Relaxed structures from a DFT study of these cases:
- H2O adsorbed on a full inhibitor layer of methoxytrimethylsilane (bound by SiMe3(OMe) + H* → SiC3H9* + CH4O; 2.5 per nm²) on amorphous HfO2 with 6.7 OH per nm²
- the reaction C3H9OSi* + H2O → C3H10OSi + OH* at a full inhibitor layer of methoxytrimethylsilane (bound by SiMe3(OMe) + H* → SiC3H9* + CH4O; 2.5 per nm²) on amorphous HfO2 with 6.7 OH per nm²
- the reaction C3H9Si* + H2O → C3H10OSi + H* at a full inhibitor layer of methoxytrimethylsilane (bound by SiMe3(OMe) + H* → SiC3H9* + CH4O; 2.5 per nm²) on amorphous HfO2 with 6.7 OH per nm²

They can include metastable forms and reference structures, such as a clean host or a free molecule. Learned potentials proposed many of the starting structures, and made any amorphous part.

A slab (C9H40Hf28O64Si3), relaxed in r2SCAN+rVV10 with the first 49 atoms held:
144
Lattice="11.0452 0 0 -0.3012 10.8186 0 0 0 32.5" pbc="T T F"
H 3.936 6.808 6
O 4.147 7.473 6.655
H 0.503 1.544 7.021
H 2.618 3.776 7.005
O 1.034 0.885 7.479
O 1.971 3.436 7.627
H 6.892 8.544 7.691
O 1.544 9.102 7.869
O 9.528 8.735 8.066
Hf 3.057 7.979 8.209
H 4.377 10.627 8.22
O 2.018 6.307 8.3
O 4.565 9.685 8.312
O 6.901 8.257 8.61
Hf -0.088 9.996 8.559
O 10.165 4.413 8.75
Hf 2.333 1.742 8.914
O 4.261 1.958 8.916
Hf 1.026 4.792 8.981
H 6.879 6.044 8.958
O 9.872 0.572 9.287
O 6.962 5.309 9.578
O 7.571 2.533 9.751
Hf 8.725 8.243 9.782
O 1.72 0.124 9.932
Hf 5.617 9.168 10.042
O 1.548 3.061 10.13
Hf 8.717 4.309 10.109
O 3.958 7.954 10.117
Hf 5.618 2.347 10.356
O 9.403 6.454 10.389
O 10.53 9.066 10.431
O 5.564 0.263 10.567
Hf 8.797 1.012 10.78
O 7.66 9.826 10.836
O 0.983 5.385 10.872
O 5.046 4.194 10.951
O 6.887 7.56 10.973
O 9.74 2.813 11.216
Hf 6.206 5.764 11.69
O 1.466 8.172 11.661
Hf 0.733 10.249 11.7
Hf -0.152 6.857 11.828
Hf 0.517 3.438 11.92
O 7.726 4.499 11.956
O 4.279 2.079 12.061
O 6.846 1.814 12.203
Hf 3.387 7.977 12.179
O 5.192 9.052 12.168
O 9.981 0.188 12.252
O 1.012 1.499 12.348
O 4.17 6.127 12.351
Hf 5.189 0.304 12.639
O 10.279 5.048 12.594
O 2.786 10.184 12.585
Hf 4.034 3.953 12.799
O 9.406 8.118 12.794
Hf 7.377 8.656 12.767
O 2.067 4.03 13.15
O 6.767 6.858 13.454
O 6.717 10.449 13.491
Hf 7.48 3.171 13.585
O 5.79 4.307 13.601
O 0.444 9.918 13.727
O 0.397 6.888 13.909
Hf 10.785 1.078 13.981
O -0.058 3.164 14.2
O 8.856 1.76 14.277
O 3.06 8.09 14.282
O 4.514 0.001 14.56
Hf 10.204 5.172 14.578
Hf 10.13 8.617 14.742
O 3.847 2.787 14.814
O 8.268 4.709 14.841
Hf 2.237 10.104 14.76
O 7.945 8.77 14.902
O 6.504 1.886 14.974
H 5.714 4.876 14.979
Hf 7.907 0.17 15.141
O 1.561 1.233 15.074
Hf 1.856 3.363 15.101
H 4.69 7.971 15.104
O 3.187 5.228 15.177
Hf 1.87 6.816 15.393
O 9.62 10.554 15.381
Hf 7.408 6.685 15.482
O 9.481 6.856 15.57
O 5.438 7.989 15.743
O 0.73 5.046 15.817
Hf 4.826 1.478 15.909
O 5.813 5.291 15.905
O 0.998 8.657 15.856
H 5.517 8.908 16.036
O 3.102 10.812 16.692
O 6.631 0.079 16.799
Hf 4.146 4.871 16.964
H 0.048 1.437 17.202
H 10.358 3.058 17.213
O 2.516 3.434 17.163
O 2.859 6.598 17.247
H 2.778 0.153 17.405
O 5.084 2.947 17.435
O 7.389 6.874 17.447
C 10.942 2.342 17.798
H 5.97 3.086 17.786
H 6.63 6.608 17.976
H 2.903 7.133 18.042
H 8.408 8.791 18.024
H 9.177 10.4 17.991
Si 1.503 3.058 18.433
Si 6.724 10.569 18.391
C 8.409 9.788 18.473
H 5.347 8.524 18.554
H 10.335 2.062 18.665
O 4.836 5.513 18.721
H 0.623 5.326 18.771
H 7.7 2.107 18.867
H 4.413 9.964 18.981
C 5.388 9.479 19.084
H 2.061 0.746 19.205
C 7.069 1.355 19.354
C 1.157 4.608 19.397
C 2.34 1.763 19.5
H 3.428 1.85 19.455
H 6.07 1.773 19.494
H 8.7 9.671 19.522
H 2.079 5.081 19.738
H 5.554 9.274 20.143
H 7.54 5.624 20.245
H 7.021 7.297 20.167
H 7.491 1.181 20.347
H 0.545 4.397 20.278
Si 5.068 5.734 20.329
H 3.674 7.818 20.365
H 2.042 1.867 20.547
C 6.809 6.336 20.638
H 5.578 3.376 20.95
C 3.821 6.956 21.018
H 3.844 3.696 21.068
C 4.835 4.12 21.244
H 2.847 6.492 21.191
H 6.986 6.439 21.712
H 4.167 7.342 21.981
H 4.937 4.278 22.322

A slab (C9H40Hf28O64Si3), relaxed in r2SCAN+rVV10 with the first 49 atoms held:
144
Lattice="11.0452 0 0 -0.3012 10.8186 0 0 0 32.5" pbc="T T F"
H 3.936 6.808 6
O 4.147 7.473 6.655
H 0.503 1.544 7.021
H 2.618 3.776 7.005
O 1.034 0.885 7.479
O 1.971 3.436 7.627
H 6.892 8.544 7.691
O 1.544 9.102 7.869
O 9.528 8.735 8.066
Hf 3.057 7.979 8.209
H 4.377 10.627 8.22
O 2.018 6.307 8.3
O 4.565 9.685 8.312
O 6.901 8.257 8.61
Hf -0.088 9.996 8.559
O 10.165 4.413 8.75
Hf 2.333 1.742 8.914
O 4.261 1.958 8.916
Hf 1.026 4.792 8.981
H 6.879 6.044 8.958
O 9.872 0.572 9.287
O 6.962 5.309 9.578
O 7.571 2.533 9.751
Hf 8.725 8.243 9.782
O 1.72 0.124 9.932
Hf 5.617 9.168 10.042
O 1.548 3.061 10.13
Hf 8.717 4.309 10.109
O 3.958 7.954 10.117
Hf 5.618 2.347 10.356
O 9.403 6.454 10.389
O 10.53 9.066 10.431
O 5.564 0.263 10.567
Hf 8.797 1.012 10.78
O 7.66 9.826 10.836
O 0.983 5.385 10.872
O 5.046 4.194 10.951
O 6.887 7.56 10.973
O 9.74 2.813 11.216
Hf 6.206 5.764 11.69
O 1.466 8.172 11.661
Hf 0.733 10.249 11.7
Hf -0.152 6.857 11.828
Hf 0.517 3.438 11.92
O 7.726 4.499 11.956
O 4.279 2.079 12.061
O 6.846 1.814 12.203
Hf 3.387 7.977 12.179
O 5.192 9.052 12.168
O 9.977 0.188 12.256
O 1.009 1.499 12.35
O 4.173 6.128 12.354
Hf 5.187 0.304 12.641
O 10.278 5.047 12.593
O 2.783 10.184 12.583
Hf 4.036 3.951 12.806
O 9.408 8.116 12.791
Hf 7.379 8.661 12.764
O 2.066 4.033 13.15
O 6.775 6.86 13.45
O 6.719 10.452 13.486
Hf 7.474 3.169 13.584
O 5.789 4.308 13.615
O 0.44 9.916 13.727
O 0.392 6.886 13.911
Hf 10.783 1.078 13.985
O -0.059 3.167 14.203
O 8.855 1.763 14.286
O 3.059 8.086 14.28
Hf 10.203 5.172 14.576
O 4.212 10.8 14.56
Hf 10.127 8.614 14.737
O 3.839 2.772 14.805
O 8.263 4.715 14.847
Hf 2.232 10.099 14.761
O 7.947 8.771 14.89
O 6.496 1.876 14.958
H 5.708 4.862 15.031
Hf 7.904 0.169 15.14
O 1.555 1.229 15.078
Hf 1.856 3.363 15.103
H 4.693 7.959 15.108
O 3.183 5.214 15.191
Hf 1.878 6.809 15.392
O 9.617 10.551 15.382
Hf 7.392 6.675 15.473
O 9.471 6.851 15.581
O 5.451 7.976 15.734
O 0.723 5.052 15.822
Hf 4.823 1.467 15.903
O 5.817 5.287 15.948
O 0.993 8.651 15.854
H 5.522 8.887 16.049
O 3.089 10.812 16.692
O 6.616 0.083 16.794
Hf 4.134 4.862 17.004
H 10.376 2.998 17.147
O 2.498 3.442 17.166
O 2.901 6.636 17.228
H 0.075 1.391 17.273
H 2.747 0.178 17.383
O 5.079 2.924 17.418
O 7.372 6.987 17.445
C 10.944 2.331 17.803
H 5.939 3.049 17.832
H 8.57 9.069 17.759
H 8.19 6.948 17.943
H 2.922 7.153 18.036
H 9.154 10.669 18.245
Si 1.475 3.111 18.441
Si 6.67 10.526 18.384
H 5.544 8.336 18.488
C 8.421 9.889 18.463
H 10.305 2.112 18.665
H 0.533 5.369 18.656
H 4.406 9.674 18.78
O 4.584 5.311 18.869
H 7.515 2.059 19.027
C 5.414 9.301 18.984
H 2.24 0.865 19.238
C 1.059 4.69 19.331
C 6.884 1.258 19.429
H 5.864 1.633 19.532
H 8.632 9.506 19.466
C 2.33 1.9 19.58
H 3.391 2.136 19.671
H 1.958 5.196 19.686
H 6.916 7.065 19.989
H 5.51 9.147 20.061
H 0.417 4.494 20.194
H 7.382 5.388 20.242
H 7.255 1.04 20.435
Si 4.936 5.637 20.431
H 3.638 7.779 20.398
H 1.893 1.933 20.582
C 6.714 6.18 20.592
C 3.77 6.95 21.096
H 5.335 3.283 21.155
H 2.785 6.533 21.315
H 3.659 3.757 21.452
C 4.693 4.106 21.479
H 6.966 6.395 21.634
H 4.155 7.373 22.028
H 4.94 4.321 22.522

A slab (C9H38Hf28O63Si3), relaxed in r2SCAN+rVV10 with the first 49 atoms held:
141
Lattice="11.0452 0 0 -0.3012 10.8186 0 0 0 32.5" pbc="T T F"
H 3.936 6.808 6
O 4.147 7.473 6.655
H 0.503 1.544 7.021
H 2.618 3.776 7.005
O 1.034 0.885 7.479
O 1.971 3.436 7.627
H 6.892 8.544 7.691
O 1.544 9.102 7.869
O 9.528 8.735 8.066
Hf 3.057 7.979 8.209
H 4.377 10.627 8.22
O 2.018 6.307 8.3
O 4.565 9.685 8.312
O 6.901 8.257 8.61
Hf -0.088 9.996 8.559
O 10.165 4.413 8.75
Hf 2.333 1.742 8.914
O 4.261 1.958 8.916
Hf 1.026 4.792 8.981
H 6.879 6.044 8.958
O 9.872 0.572 9.287
O 6.962 5.309 9.578
O 7.571 2.533 9.751
Hf 8.725 8.243 9.782
O 1.72 0.124 9.932
Hf 5.617 9.168 10.042
O 1.548 3.061 10.13
Hf 8.717 4.309 10.109
O 3.958 7.954 10.117
Hf 5.618 2.347 10.356
O 9.403 6.454 10.389
O 10.53 9.066 10.431
O 5.564 0.263 10.567
Hf 8.797 1.012 10.78
O 7.66 9.826 10.836
O 0.983 5.385 10.872
O 5.046 4.194 10.951
O 6.887 7.56 10.973
O 9.74 2.813 11.216
Hf 6.206 5.764 11.69
O 1.466 8.172 11.661
Hf 0.733 10.249 11.7
Hf -0.152 6.857 11.828
Hf 0.517 3.438 11.92
O 7.726 4.499 11.956
O 4.279 2.079 12.061
O 6.846 1.814 12.203
Hf 3.387 7.977 12.179
O 5.192 9.052 12.168
O 9.968 0.188 12.262
O 4.173 6.125 12.347
O 0.999 1.496 12.354
Hf 5.183 0.307 12.647
O 10.28 5.044 12.592
O 2.783 10.198 12.574
Hf 4.036 3.952 12.81
O 9.4 8.107 12.809
Hf 7.372 8.672 12.762
O 2.064 4.032 13.15
O 6.749 6.875 13.472
O 6.726 10.456 13.481
Hf 7.469 3.158 13.581
O 5.796 4.324 13.613
O 0.438 9.913 13.73
O 0.394 6.873 13.911
Hf 10.777 1.072 13.993
O -0.06 3.163 14.201
O 2.994 8.101 14.242
O 8.848 1.759 14.321
Hf 10.242 5.155 14.577
O 4.212 10.801 14.561
Hf 10.143 8.613 14.748
O 3.837 2.764 14.777
Hf 2.249 10.08 14.751
O 6.463 1.863 14.897
O 8.292 4.702 14.852
O 7.901 8.739 14.904
H 5.668 4.985 14.981
O 1.54 1.232 15.08
Hf 1.867 3.352 15.103
Hf 7.878 0.167 15.155
O 3.189 5.205 15.184
Hf 7.48 6.638 15.407
Hf 1.903 6.819 15.373
O 9.593 10.528 15.382
O 9.511 6.841 15.612
O 0.747 5.037 15.829
Hf 4.817 1.472 15.901
O 5.788 5.432 15.888
O 0.978 8.642 15.862
O 3.361 0.03 16.687
O 6.645 0.246 16.842
Hf 4.156 4.897 16.992
H 10.493 2.833 17.146
O 2.558 3.435 17.16
O 2.962 6.69 17.196
H 2.674 0.256 17.321
O 5.166 2.995 17.341
O 7.086 7.161 17.282
H 0.217 1.259 17.393
H 6.048 3.104 17.709
H 8.649 9.328 17.678
H 7.719 7.666 17.794
C 0.021 2.228 17.857
H 2.959 7.211 18.001
H 5.353 8.492 18.367
Si 6.611 10.61 18.419
Si 1.562 3.104 18.458
H 0.491 5.31 18.591
C 8.347 9.91 18.552
H 10.416 2.065 18.723
H 9.083 10.711 18.653
H 4.306 9.868 18.773
O 4.562 5.303 18.879
C 5.289 9.42 18.94
H 7.56 2.073 19.192
H 2.58 0.964 19.28
C 1.061 4.69 19.287
H 8.441 9.269 19.434
C 6.851 1.304 19.518
H 5.853 1.745 19.551
C 2.503 1.996 19.63
H 1.931 5.261 19.615
H 3.517 2.376 19.768
H 6.813 7.203 19.86
H 5.382 9.182 20.002
H 0.437 4.492 20.162
H 7.37 5.574 20.212
H 3.526 7.809 20.31
Si 4.913 5.72 20.419
H 7.122 1.031 20.542
C 6.667 6.351 20.523
H 2.022 1.964 20.612
C 3.7 7.013 21.036
H 5.412 3.42 21.249
H 2.735 6.565 21.284
H 6.922 6.648 21.543
H 3.737 3.864 21.599
C 4.76 4.242 21.555
H 4.076 7.489 21.947
H 5.048 4.526 22.572

A slab (C6H30Hf28O63Si2), relaxed in r2SCAN+rVV10 with the first 49 atoms held:
129
Lattice="11.0452 0 0 -0.3012 10.8186 0 0 0 32.5" pbc="T T F"
H 3.936 6.808 6
O 4.147 7.473 6.655
H 0.503 1.544 7.021
H 2.618 3.776 7.005
O 1.034 0.885 7.479
O 1.971 3.436 7.627
H 6.892 8.544 7.691
O 1.544 9.102 7.869
O 9.528 8.735 8.066
Hf 3.057 7.979 8.209
H 4.377 10.627 8.22
O 2.018 6.307 8.3
O 4.565 9.685 8.312
O 6.901 8.257 8.61
Hf -0.088 9.996 8.559
O 10.165 4.413 8.75
Hf 2.333 1.742 8.914
O 4.261 1.958 8.916
Hf 1.026 4.792 8.981
H 6.879 6.044 8.958
O 9.872 0.572 9.287
O 6.962 5.309 9.578
O 7.571 2.533 9.751
Hf 8.725 8.243 9.782
O 1.72 0.124 9.932
Hf 5.617 9.168 10.042
O 1.548 3.061 10.13
Hf 8.717 4.309 10.109
O 3.958 7.954 10.117
Hf 5.618 2.347 10.356
O 9.403 6.454 10.389
O 10.53 9.066 10.431
O 5.564 0.263 10.567
Hf 8.797 1.012 10.78
O 7.66 9.826 10.836
O 0.983 5.385 10.872
O 5.046 4.194 10.951
O 6.887 7.56 10.973
O 9.74 2.813 11.216
Hf 6.206 5.764 11.69
O 1.466 8.172 11.661
Hf 0.733 10.249 11.7
Hf -0.152 6.857 11.828
Hf 0.517 3.438 11.92
O 7.726 4.499 11.956
O 4.279 2.079 12.061
O 6.846 1.814 12.203
Hf 3.387 7.977 12.179
O 5.192 9.052 12.168
O 9.964 0.186 12.263
O 4.173 6.125 12.344
O 0.994 1.492 12.352
Hf 5.179 0.305 12.645
O 10.281 5.043 12.587
O 2.785 10.199 12.57
Hf 4.031 3.96 12.807
O 9.4 8.11 12.819
Hf 7.374 8.67 12.765
O 2.063 4.001 13.147
O 6.765 6.868 13.464
O 6.724 10.452 13.492
Hf 7.475 3.153 13.578
O 5.801 4.318 13.588
O 0.44 9.917 13.73
O 0.401 6.872 13.905
Hf 10.777 1.072 13.992
O -0.064 3.163 14.204
O 3.001 8.113 14.247
O 8.848 1.754 14.317
O 4.505 0.008 14.559
Hf 10.252 5.156 14.57
O 3.857 2.796 14.839
O 8.297 4.714 14.836
Hf 10.152 8.615 14.756
Hf 2.251 10.085 14.751
O 6.48 1.874 14.923
H 5.672 5.041 14.87
O 7.888 8.724 14.929
O 1.542 1.238 15.08
Hf 1.867 3.353 15.112
O 3.196 5.229 15.106
Hf 7.874 0.168 15.162
Hf 7.501 6.626 15.403
Hf 1.908 6.816 15.374
O 9.588 10.525 15.382
O 9.532 6.84 15.616
O 0.755 5.038 15.818
O 5.782 5.473 15.79
Hf 4.835 1.465 15.927
O 0.98 8.649 15.858
O 3.364 0.022 16.692
O 6.602 0.204 16.834
Hf 4.189 4.875 16.909
O 2.523 3.484 17.172
O 2.895 6.593 17.216
H 2.683 0.221 17.341
H 10.481 2.829 17.251
O 5.113 2.965 17.401
O 7.187 6.997 17.36
H 0.27 1.286 17.472
H 8.585 9.25 17.667
H 7.861 7.446 17.873
H 5.198 8.412 17.934
C 0.043 2.242 17.951
H 5.885 3.085 17.96
H 3.047 7.151 17.982
H 5.849 6.173 18.361
Si 6.499 10.447 18.386
Si 1.567 3.182 18.499
O 5.074 5.595 18.497
C 8.265 9.839 18.53
H 0.53 5.418 18.603
H 8.957 10.682 18.603
C 5.211 9.155 18.732
H 10.461 2.044 18.825
H 4.224 9.621 18.791
H 2.919 1.221 19.284
C 1.063 4.779 19.31
H 7.314 1.854 19.377
H 8.401 9.229 19.428
C 6.61 1.044 19.592
H 5.598 1.456 19.596
C 2.567 2.166 19.706
H 1.931 5.331 19.681
H 5.404 8.629 19.671
H 3.45 2.729 20.021
H 0.406 4.582 20.163
H 6.822 0.697 20.607
H 1.985 1.932 20.6

A slab (C6H30Hf28O63Si2), relaxed in r2SCAN+rVV10 with the first 49 atoms held:
129
Lattice="11.0452 0 0 -0.3012 10.8186 0 0 0 32.5" pbc="T T F"
H 3.936 6.808 6
O 4.146 7.474 6.655
H 0.503 1.544 7.021
H 2.618 3.776 7.005
O 1.034 0.885 7.479
O 1.971 3.436 7.627
H 6.892 8.544 7.691
O 1.544 9.102 7.87
O 9.528 8.735 8.066
Hf 3.057 7.979 8.209
H 4.377 10.627 8.22
O 2.018 6.307 8.3
O 4.565 9.685 8.312
O 6.901 8.256 8.61
Hf -0.088 9.996 8.558
O 10.165 4.413 8.75
Hf 2.333 1.742 8.914
O 4.261 1.958 8.916
Hf 1.026 4.792 8.981
H 6.879 6.044 8.958
O 9.872 0.572 9.287
O 6.962 5.309 9.578
O 7.57 2.533 9.751
Hf 8.725 8.243 9.782
O 1.72 0.124 9.932
Hf 5.617 9.168 10.042
O 1.548 3.061 10.13
Hf 8.717 4.309 10.109
O 3.958 7.954 10.117
Hf 5.618 2.347 10.356
O 9.403 6.454 10.39
O 10.53 9.066 10.431
O 5.564 0.263 10.567
Hf 8.797 1.012 10.78
O 7.66 9.826 10.836
O 0.983 5.385 10.872
O 5.046 4.194 10.951
O 6.887 7.56 10.973
O 9.74 2.813 11.216
Hf 6.206 5.764 11.69
O 1.466 8.172 11.661
Hf 0.732 10.249 11.7
Hf -0.152 6.857 11.828
Hf 0.517 3.438 11.92
O 7.726 4.499 11.956
O 4.279 2.08 12.061
O 6.846 1.814 12.203
Hf 3.387 7.977 12.179
O 5.192 9.052 12.168
O 9.965 0.185 12.261
O 4.168 6.121 12.343
O 0.995 1.493 12.352
Hf 5.182 0.305 12.645
O 10.281 5.042 12.586
O 2.785 10.198 12.57
Hf 4.033 3.959 12.802
O 9.399 8.109 12.814
Hf 7.372 8.67 12.766
O 2.066 4.002 13.153
O 6.746 6.873 13.469
O 6.719 10.452 13.498
Hf 7.481 3.15 13.582
O 5.801 4.31 13.588
O 0.439 9.916 13.732
O 0.4 6.874 13.898
Hf 10.774 1.069 13.991
O -0.067 3.159 14.201
O 3 8.114 14.243
O 8.846 1.746 14.317
O 4.498 0.021 14.558
Hf 10.244 5.155 14.569
O 8.296 4.704 14.837
Hf 10.142 8.617 14.758
Hf 2.25 10.089 14.751
O 6.483 1.874 14.931
O 3.86 2.809 14.863
H 5.713 4.962 14.889
O 7.899 8.734 14.914
O 1.543 1.238 15.082
Hf 1.861 3.347 15.113
O 3.192 5.236 15.126
Hf 7.875 0.158 15.171
Hf 7.496 6.645 15.411
Hf 1.895 6.826 15.36
O 9.592 10.528 15.386
O 9.531 6.839 15.6
O 0.752 5.039 15.814
O 5.811 5.4 15.812
Hf 4.842 1.462 15.936
O 0.983 8.647 15.862
O 3.366 0.017 16.697
O 6.593 0.192 16.838
Hf 4.18 4.872 16.884
O 2.52 3.495 17.169
O 2.94 6.638 17.188
H 2.685 0.213 17.347
H 10.475 2.847 17.288
O 7.122 7.145 17.28
O 5.112 2.979 17.406
H 0.293 1.314 17.468
H 6.534 6.61 17.83
C 0.054 2.257 17.968
H 5.871 3.066 17.988
H 2.941 7.219 17.951
H 5.18 8.47 18.032
H 8.392 8.91 17.959
H 9.007 10.568 18.202
Si 6.534 10.477 18.403
Si 1.573 3.206 18.505
C 8.273 9.829 18.536
H 0.542 5.447 18.587
O 4.954 5.499 18.615
H 10.486 2.026 18.844
C 5.227 9.214 18.829
H 4.248 9.689 18.931
H 4.796 6.269 19.161
H 2.94 1.262 19.3
H 7.353 1.926 19.303
C 1.074 4.814 19.299
C 6.661 1.119 19.563
H 5.645 1.52 19.585
H 8.504 9.589 19.578
C 2.584 2.208 19.717
H 1.947 5.361 19.663
H 5.475 8.711 19.768
H 3.464 2.779 20.024
H 0.418 4.634 20.155
H 6.906 0.809 20.583
H 2.005 1.976 20.615

A slab (C9H40Hf28O64Si3), relaxed in r2SCAN+rVV10 with the first 49 atoms held:
144
Lattice="11.0452 0 0 -0.3012 10.8186 0 0 0 32.5" pbc="T T F"
H 3.936 6.808 6
O 4.147 7.473 6.655
H 0.503 1.544 7.021
H 2.618 3.776 7.005
O 1.034 0.885 7.479
O 1.971 3.436 7.627
H 6.892 8.544 7.691
O 1.544 9.102 7.869
O 9.528 8.735 8.066
Hf 3.057 7.979 8.209
H 4.377 10.627 8.22
O 2.018 6.307 8.3
O 4.565 9.685 8.312
O 6.901 8.257 8.61
Hf -0.088 9.996 8.559
O 10.165 4.413 8.75
Hf 2.333 1.742 8.914
O 4.261 1.958 8.916
Hf 1.026 4.792 8.981
H 6.879 6.044 8.958
O 9.872 0.572 9.287
O 6.962 5.309 9.578
O 7.571 2.533 9.751
Hf 8.725 8.243 9.782
O 1.72 0.124 9.932
Hf 5.617 9.168 10.042
O 1.548 3.061 10.13
Hf 8.717 4.309 10.109
O 3.958 7.954 10.117
Hf 5.618 2.347 10.356
O 9.403 6.454 10.389
O 10.53 9.066 10.431
O 5.564 0.263 10.567
Hf 8.797 1.012 10.78
O 7.66 9.826 10.836
O 0.983 5.385 10.872
O 5.046 4.194 10.951
O 6.887 7.56 10.973
O 9.74 2.813 11.216
Hf 6.206 5.764 11.69
O 1.466 8.172 11.661
Hf 0.733 10.249 11.7
Hf -0.152 6.857 11.828
Hf 0.517 3.438 11.92
O 7.726 4.499 11.956
O 4.279 2.079 12.061
O 6.846 1.814 12.203
Hf 3.387 7.977 12.179
O 5.192 9.052 12.168
O 9.969 0.188 12.258
O 1 1.494 12.349
O 4.174 6.128 12.348
Hf 5.175 0.304 12.65
O 10.273 5.045 12.59
O 2.788 10.2 12.573
Hf 4.034 3.95 12.81
O 9.401 8.117 12.824
Hf 7.373 8.669 12.765
O 2.063 4.028 13.145
O 6.773 6.863 13.465
O 6.725 10.454 13.493
Hf 7.467 3.155 13.569
O 5.801 4.332 13.597
O 0.444 9.915 13.729
O 0.408 6.866 13.901
Hf 10.774 1.073 13.986
O -0.06 3.16 14.19
O 3.003 8.109 14.248
O 8.847 1.766 14.319
O 4.509 0.018 14.562
Hf 10.253 5.153 14.573
O 3.842 2.775 14.775
Hf 10.157 8.624 14.762
Hf 2.259 10.097 14.753
O 6.475 1.888 14.915
O 8.294 4.688 14.893
H 5.637 5.087 14.891
O 7.876 8.728 14.939
O 1.541 1.23 15.071
Hf 1.87 3.342 15.098
Hf 7.87 0.177 15.166
O 3.189 5.212 15.155
Hf 7.507 6.671 15.42
Hf 1.902 6.822 15.368
O 9.585 10.528 15.368
O 9.536 6.839 15.592
O 0.755 5.029 15.816
O 5.746 5.526 15.805
Hf 4.831 1.497 15.932
O 0.98 8.647 15.86
O 3.376 0.041 16.689
H 7.982 3.964 16.654
O 6.61 0.231 16.825
Hf 4.173 4.891 16.935
H 10.451 2.953 17.145
O 2.573 3.418 17.154
O 2.891 6.626 17.216
H 0.145 1.34 17.277
O 5.207 3.054 17.319
H 2.721 0.228 17.367
O 7.297 6.915 17.381
H 6.154 3.263 17.528
O 7.778 3.893 17.607
C -0.024 2.286 17.799
H 7.702 4.826 17.868
H 6.491 6.706 17.868
H 8.375 8.87 17.928
H 2.925 7.161 18.012
H 9.077 10.503 18.08
H 5.235 8.503 18.227
Si 1.557 3.051 18.431
Si 6.612 10.559 18.396
C 8.319 9.817 18.468
H 10.374 2.082 18.658
H 0.638 5.312 18.7
O 4.887 5.58 18.668
H 4.299 9.866 18.847
C 5.272 9.37 18.89
H 7.568 1.986 19.237
H 2.181 0.772 19.261
C 1.18 4.621 19.35
C 6.845 1.219 19.524
H 5.855 1.679 19.512
C 2.419 1.805 19.533
H 3.504 1.924 19.502
H 8.579 9.609 19.511
H 2.091 5.121 19.686
H 5.428 9.017 19.911
H 7.079 7.335 20.047
H 0.564 4.422 20.231
H 7.595 5.671 20.275
Si 5.123 5.773 20.281
H 3.558 7.745 20.318
H 7.056 0.914 20.553
H 2.104 1.926 20.573
C 6.853 6.413 20.584
H 5.691 3.419 20.841
H 3.959 3.709 21.04
C 3.837 6.94 21
C 4.95 4.146 21.177
H 2.927 6.405 21.279
H 7.001 6.595 21.652
H 4.219 7.413 21.91
H 5.095 4.295 22.251
